Relaxed surfaces of Cu2MgSnS4 (I-4)

Miller indices refer to the conventional cell with roughly a = 5.5 Å, c = 10.7 Å. A slab's termination, or an adsorbate's site, needn't be the most stable one. Unless it was free, the lattice is the bulk crystal's, which may come from another functional.

A (101) slab (6 Cu, 3 Mg, 12 S and 3 Sn atoms), relaxed in r2SCAN+rVV10 with the first 10 atoms held:
24
Lattice="5.4351 0 0 -2.7175 6.146 0 0 0 28.4411" pbc="T T F"
S 1.354 5.532 11.531
Cu 2.718 3.743 12.035
S 1.475 1.9 12.647
Cu 2.718 0.069 13.254
S -1.354 4.433 13.761
Sn 0 2.541 14.472
S 3.96 0.703 15.076
Mg 2.718 5.013 15.691
S 1.354 3.129 16.406
Cu 2.718 1.34 16.91
S 1.157 4.252 7.475
Cu 2.651 5.673 7.998
Cu 2.384 2.892 8.722
S 1.438 0.781 8.857
Sn 0.065 4.957 9.551
S 3.994 3.126 10.204
Mg 0.019 1.26 10.841
S -1.255 5.644 17.501
Cu 0.056 3.859 18.17
S 4.144 2.019 18.569
Sn 0.022 0.105 19.41
S 1.23 4.492 19.998
Mg 2.443 2.459 20.209
S 1.235 0.766 21.302

A (112) slab (8 Cu, 4 Mg, 16 S and 4 Sn atoms), relaxed in r2SCAN+rVV10 with the first 16 atoms held:
32
Lattice="6.72 0 0 0 7.6863 0 0 0 24.6382" pbc="T T F"
S 3.437 2.001 10.313
S 0.08 7.601 10.322
S 6.71 3.928 10.452
S 3.34 5.686 10.452
Sn 4.522 0 11.173
Mg 1.162 1.922 11.173
Cu 4.522 3.843 11.173
Cu 1.162 5.765 11.173
S 4.602 3.758 13.475
S 1.239 5.844 13.465
S 4.512 0.085 13.604
S 1.142 1.843 13.605
Cu 2.324 0 14.326
Cu 5.684 1.922 14.326
Sn 2.324 3.843 14.326
Mg 5.684 5.765 14.326
S 2.253 3.76 7.203
S 5.658 5.869 7.168
S 5.504 1.861 7.279
S 2.137 0.145 7.402
Mg 3.337 5.814 7.943
Cu 0.012 0.076 7.962
Cu 3.337 1.891 7.974
Sn 6.692 3.849 7.969
S 2.249 7.454 16.641
S 5.861 1.726 16.657
Mg 3.537 1.707 16.815
Cu 0.098 3.698 16.833
S 2.336 3.784 16.792
S 5.71 5.598 16.758
Cu 3.531 5.689 16.853
Sn 0.122 7.497 18.053

A (213) slab (12 Cu, 6 Mg, 24 S and 6 Sn atoms), relaxed in r2SCAN+rVV10 with the first 18 atoms held:
48
Lattice="6.72 0 0 2.1979 11.9528 0 0 0 26.1861" pbc="T T F"
Mg 1.162 1.022 10.917
S 3.34 4.843 11.215
Cu 4.522 2.876 11.424
S 6.8 6.725 11.594
Cu 1.162 4.729 11.93
S 3.437 8.739 12.135
Sn 4.522 6.583 12.437
S 6.71 10.562 12.778
Mg 7.882 8.436 12.944
S 1.142 0.304 13.242
Cu 4.522 10.29 13.451
S 4.602 2.186 13.622
Cu 5.684 0.19 13.958
S 1.239 4.201 14.162
Sn 2.324 2.044 14.465
S 4.512 6.024 14.805
Mg 5.684 3.898 14.971
S 7.862 7.719 15.269
S 5.58 2.197 6.937
S 2.315 3.827 7.518
Cu 6.279 0.606 8.147
S 5.685 5.911 8.069
Cu 3.742 2.278 8.206
Sn 6.772 3.794 8.334
Mg 3.381 5.593 8.809
S 2.161 7.652 8.794
S 5.545 9.372 9.076
Cu 6.768 7.458 9.377
S 2.301 11.16 9.655
Cu 3.463 9.037 9.83
S 3.439 1.28 10.162
Sn 6.67 11.017 10.373
S 6.712 3.149 10.74
Cu 2.309 5.728 15.547
S 4.573 9.47 15.592
Cu 5.73 7.449 16.112
S 7.941 11.57 16.2
Sn 2.32 9.413 16.556
Mg 5.631 11.274 16.684
Cu 6.832 1.402 16.924
S 2.34 1.45 16.874
S 5.696 3.236 17.306
Cu 3.508 3.315 17.42
S 2.303 5.111 17.753
S 5.923 7.057 18.32
Mg 3.589 6.981 18.501
S 2.539 9.093 18.858
Sn 6.805 4.833 19.044

A (123) slab (12 Cu, 6 Mg, 24 S and 6 Sn atoms), relaxed in r2SCAN+rVV10 with the first 18 atoms held:
48
Lattice="6.72 0 0 -2.1979 11.9528 0 0 0 26.321" pbc="T T F"
S 3.409 3.667 11.052
Cu 3.486 11.762 11.215
S 0.137 1.771 11.426
Sn 0.126 9.909 11.721
S 3.507 0.076 11.889
Mg 3.486 8.055 12.228
S 4.568 10.215 12.52
Cu 0.126 6.202 12.735
S 1.211 8.206 13.079
Cu 3.486 4.348 13.242
S 4.659 6.31 13.453
Sn 0.126 2.495 13.749
S 1.309 4.614 13.916
Mg 3.486 0.641 14.256
S 4.568 2.801 14.547
Cu 4.648 10.74 14.762
S 1.211 0.792 15.106
Cu 1.288 8.887 15.269
Sn 4.524 0.829 7.071
S 2.417 4.79 7.289
S 5.678 2.953 7.72
Cu 1.154 3.055 7.673
S 2.304 1.251 8.381
Mg -1.126 11.237 8.715
S 3.268 11.233 8.959
Cu 2.328 9.27 9.274
S 0.08 9.221 9.355
Sn 2.334 5.303 9.571
Cu -1.021 7.316 9.795
S 3.493 7.48 9.85
Mg 5.629 3.42 10.061
S 0.08 5.561 10.519
Cu 2.343 1.648 10.632
S 2.449 10.864 15.51
Sn 4.706 6.912 15.796
S -0.896 9.1 15.908
Mg 1.252 4.942 16.375
S 2.336 7.18 16.387
Cu 4.623 3.283 16.843
S 5.717 5.325 17.236
Cu 1.281 1.578 17.336
S 2.531 3.374 17.567
Sn 2.387 11.757 17.825
S 5.862 1.803 18.039
Cu 2.801 8.491 17.981
Mg -1.191 10.135 18.049
S 0.164 11.947 18.694
S 3.453 10.044 19.261
